Relaxed surfaces of ZrSnSe3 (Pnma)

Miller indices refer to the conventional cell with roughly a = 9.4 Å, b = 3.8 Å, c = 14.1 Å. A slab's termination, or an adsorbate's site, needn't be the most stable one. Unless it was free, the lattice is the bulk crystal's, which may come from another functional.

A (001) slab (12 Se, 4 Sn and 4 Zr atoms), relaxed in r2SCAN+rVV10:
20
Lattice="3.8591 0 0 0 9.7069 0 0 0 28.5757" pbc="T T F"
Se 0.965 7.567 7.493
Sn 2.894 9.239 8.466
Se 2.894 4.642 9.007
Zr 0.965 6.337 9.835
Se 0.965 1.633 10.551
Se 2.894 7.959 10.851
Zr 2.894 3.326 11.362
Se 0.965 5.01 12.221
Sn 0.965 0.521 13.146
Se 2.894 2.301 13.851
Se 2.894 7.155 14.725
Sn 0.965 5.374 15.429
Se 0.965 0.157 16.355
Zr 2.894 8.179 17.214
Se 2.894 3.106 17.724
Se 0.965 6.487 18.025
Zr 0.965 1.484 18.741
Se 2.894 9.496 19.569
Sn 2.894 4.385 20.11
Se 0.965 2.713 21.083

A (103) slab (36 Se, 12 Sn and 12 Zr atoms), relaxed in r2SCAN+rVV10 with the first 36 atoms held:
60
Lattice="3.8591 0 0 0 32.5227 0 0 0 31.8248" pbc="T T F"
Sn 0.965 5.859 11.822
Se 2.894 7.78 11.921
Zr 0.965 1.066 12.912
Se 2.894 2.938 12.866
Se 2.894 31.683 12.954
Se 0.965 15.68 13.083
Se 2.894 19.052 13.162
Se 2.894 12.529 13.272
Se 0.965 28.685 14.231
Se 0.965 22.162 14.34
Se 2.894 25.534 14.42
Se 0.965 9.531 14.548
Se 0.965 5.754 14.636
Zr 2.894 7.626 14.59
Se 0.965 0.912 15.581
Sn 2.894 2.833 15.68
Sn 2.894 29.924 15.703
Zr 2.894 23.255 15.86
Zr 0.965 26.65 15.965
Sn 0.965 14.55 16.144
Sn 0.965 19.982 16.122
Se 2.894 16.471 16.244
Zr 0.965 9.757 17.235
Se 2.894 11.629 17.189
Se 2.894 7.852 17.277
Se 0.965 24.372 17.405
Se 2.894 27.743 17.485
Se 2.894 21.22 17.594
Se 0.965 4.854 18.553
Se 2.894 1.703 18.742
Se 0.965 30.854 18.662
Zr 2.894 16.317 18.912
Se 0.965 18.222 18.87
Se 0.965 14.445 18.958
Se 0.965 9.603 19.903
Sn 2.894 11.524 20.003
Se 2.894 31.498 7.569
Sn 0.965 29.613 7.731
Se 0.965 13.474 10.013
Se 0.965 20.088 9.967
Se 2.894 16.851 10.062
Se 0.965 0.892 10.214
Zr 2.894 31.525 10.263
Se 0.965 29.625 10.424
Zr 2.894 14.603 11.514
Sn 2.894 21.214 11.54
Zr 0.965 17.981 11.579
Sn 0.965 11.362 11.792
Sn 2.894 6.021 20.033
Zr 2.894 31.925 20.246
Zr 0.965 2.78 20.311
Sn 0.965 28.692 20.285
Se 2.894 20.281 21.401
Se 2.894 16.491 21.611
Zr 0.965 18.381 21.562
Se 0.965 0.532 21.762
Se 2.894 3.909 21.812
Se 2.894 29.818 21.857
Sn 2.894 20.293 24.094
Se 0.965 18.408 24.256

A (101) slab (24 Se, 8 Sn and 8 Zr atoms), relaxed in r2SCAN+rVV10:
40
Lattice="3.8591 0 0 0 17.4337 0 0 0 32.9763" pbc="T T F"
Sn 0.965 16.923 7.65
Se 2.894 1.17 8.519
Se 0.965 7.024 9.709
Se 0.965 15.468 9.931
Sn 0.965 4.308 10.292
Zr 2.894 17.15 10.814
Se 2.894 9.978 11.381
Zr 2.894 7.314 11.556
Se 0.965 1.391 11.685
Se 2.894 4.654 12.145
Se 0.965 12.828 12.9
Se 2.894 16.035 13.231
Zr 0.965 10.2 13.268
Se 0.965 7.495 13.457
Zr 0.965 0.275 14.154
Sn 2.894 13.081 14.805
Se 2.894 1.917 15.032
Se 2.894 10.333 15.159
Sn 0.965 5.002 15.545
Se 0.965 16.233 16.371
Se 2.894 6.606 16.605
Sn 2.894 0.403 17.431
Se 0.965 12.505 17.818
Se 0.965 3.487 17.944
Sn 0.965 9.758 18.172
Zr 2.894 5.13 18.822
Se 2.894 15.343 19.519
Se 0.965 6.804 19.745
Zr 2.894 12.639 19.708
Se 2.894 10.01 20.076
Se 0.965 0.75 20.831
Se 2.894 4.014 21.291
Zr 0.965 15.524 21.421
Se 0.965 12.861 21.595
Zr 0.965 5.688 22.162
Sn 2.894 1.097 22.684
Se 2.894 7.37 23.046
Se 2.894 15.815 23.268
Se 0.965 4.235 24.458
Sn 2.894 5.916 25.327

A (102) slab (24 Se, 8 Sn and 8 Zr atoms), relaxed in r2SCAN+rVV10 with the first 20 atoms held:
40
Lattice="3.8591 0 0 0 24.2199 0 0 0 30.2809" pbc="T T F"
Se 0.965 13.535 12.887
Se 2.894 23.151 13.223
Sn 0.965 5.723 13.304
Zr 0.965 0.813 13.521
Se 2.894 16.839 13.567
Se 2.894 7.596 13.744
Se 2.894 2.663 13.81
Se 0.965 19.973 13.944
Sn 0.965 11.072 14.251
Zr 2.894 14.339 14.578
Zr 0.965 17.661 15.286
Sn 2.894 20.929 15.613
Se 2.894 12.028 15.92
Se 0.965 0.185 16.12
Se 0.965 5.118 16.054
Zr 2.894 6.968 16.343
Se 0.965 15.162 16.297
Sn 2.894 2.057 16.56
Se 0.965 8.85 16.642
Se 2.894 18.465 16.977
Sn 0.965 22.039 7.719
Se 2.894 23.924 7.89
Se 0.965 21.578 10.371
Zr 2.894 23.476 10.545
Se 0.965 1.125 10.835
Se 0.965 21.383 18.724
Se 2.894 6.71 19.02
Zr 0.965 8.584 19.303
Se 2.894 0.334 19.405
Se 2.894 10.463 19.561
Se 0.965 3.467 19.7
Sn 0.965 18.915 19.835
Zr 2.894 22.053 20.507
Zr 0.965 1.136 21.121
Sn 2.894 4.378 21.352
Se 2.894 19.664 21.63
Se 0.965 7.979 21.939
Sn 2.894 9.857 22.197
Se 0.965 22.909 22.199
Se 2.894 2.024 22.781

A (100) slab (24 Se, 8 Sn and 8 Zr atoms), relaxed in r2SCAN+rVV10:
40
Lattice="3.8591 0 0 0 14.4813 0 0 0 38.2759" pbc="T T F"
Sn 0.965 2.447 7.635
Se 0.965 14.408 8.613
Se 2.894 3.27 9.331
Zr 2.894 0.726 10.344
Se 2.894 12.867 11.61
Se 0.965 1.586 12.011
Sn 0.965 4.807 12.448
Zr 0.965 13.684 13.342
Se 0.965 7.391 13.51
Se 2.894 4.045 14.178
Se 0.965 11.285 14.451
Se 2.894 0.136 14.975
Zr 2.894 6.554 15.175
Sn 2.894 12.104 16.191
Se 2.894 8.831 16.59
Se 0.965 5.646 16.866
Sn 0.965 2.396 17.195
Zr 0.965 7.932 18.273
Se 0.965 14.306 18.343
Se 2.894 3.156 18.956
Se 0.965 10.397 19.32
Se 2.894 7.066 19.933
Zr 2.894 0.691 20.003
Sn 2.894 9.637 21.081
Se 2.894 12.887 21.41
Se 0.965 1.591 21.686
Sn 0.965 4.863 22.085
Zr 0.965 13.795 23.101
Se 0.965 7.377 23.301
Se 2.894 4.044 23.825
Se 0.965 11.286 24.098
Se 2.894 0.15 24.766
Zr 2.894 6.443 24.934
Sn 2.894 12.047 25.827
Se 2.894 8.827 26.265
Se 0.965 5.626 26.666
Zr 0.965 7.966 27.932
Se 0.965 10.51 28.945
Se 2.894 7.167 29.663
Sn 2.894 9.687 30.641
